Relaxed point defects in Ag2BeSnTe4 (I-42m)

Each is one defect in a periodic cell, named by the atoms that it adds and removes. Nearby atoms may have rearranged, and its site needn't be the most stable one. Unless it was free, the lattice is the bulk crystal's, which may come from another functional.

One Be vacancy (Ag12Be5Sn6Te24), relaxed in r2SCAN+rVV10:
47
Lattice="3.0255 -9.0765 -6.5127 3.0255 9.0765 -6.5127 12.1019 24.2039 0" pbc="T T T"
Be 12.103 12.108 -12.999
Te 16.786 22.843 -11.585
Te 10.714 10.72 -11.483
Ag 6.151 2.957 -9.826
Ag 9.084 6.048 -9.771
Ag 9.054 12.114 -9.766
Ag 15.157 24.124 -9.823
Ag 12.135 15.23 -9.743
Ag 15.055 18.107 -9.719
Te 4.389 1.656 -8.097
Te 7.734 4.359 -8.061
Te 10.473 13.751 -8.068
Te 10.41 19.844 -8.057
Te 4.405 -4.42 -8.042
Te 4.364 7.728 -7.977
Te 10.446 7.704 -8.035
Te 7.683 10.454 -8.045
Te 13.78 16.464 -7.967
Te 13.762 22.554 -8.035
Sn 6.051 -0.005 -6.559
Sn 6.028 6.045 -6.6
Be 9.112 15.161 -6.555
Sn 12.124 18.163 -6.599
Be 3.033 -3.042 -6.504
Be 9.033 9.059 -6.506
Sn 12.097 24.197 -6.477
Be 15.121 27.226 -6.524
Sn 6.066 12.116 -6.425
Sn 12.082 12.087 -6.434
Te 4.373 10.415 -5.104
Te 4.404 -1.647 -4.979
Te 4.383 4.406 -4.99
Te 7.655 7.69 -4.978
Te 10.397 10.396 -4.951
Te 7.771 13.823 -4.982
Te 10.478 16.517 -5.003
Te 13.766 19.784 -4.968
Te 10.439 22.541 -4.92
Te 13.76 25.864 -4.946
Ag 2.92 6.079 -3.303
Ag 5.997 9.181 -3.31
Ag 9.076 12.116 -3.253
Ag 9.091 18.14 -3.259
Ag 2.983 -0.075 -3.216
Ag 12.193 21.202 -3.223
Te 4.68 7.421 -1.605
Te 10.72 19.54 -1.535
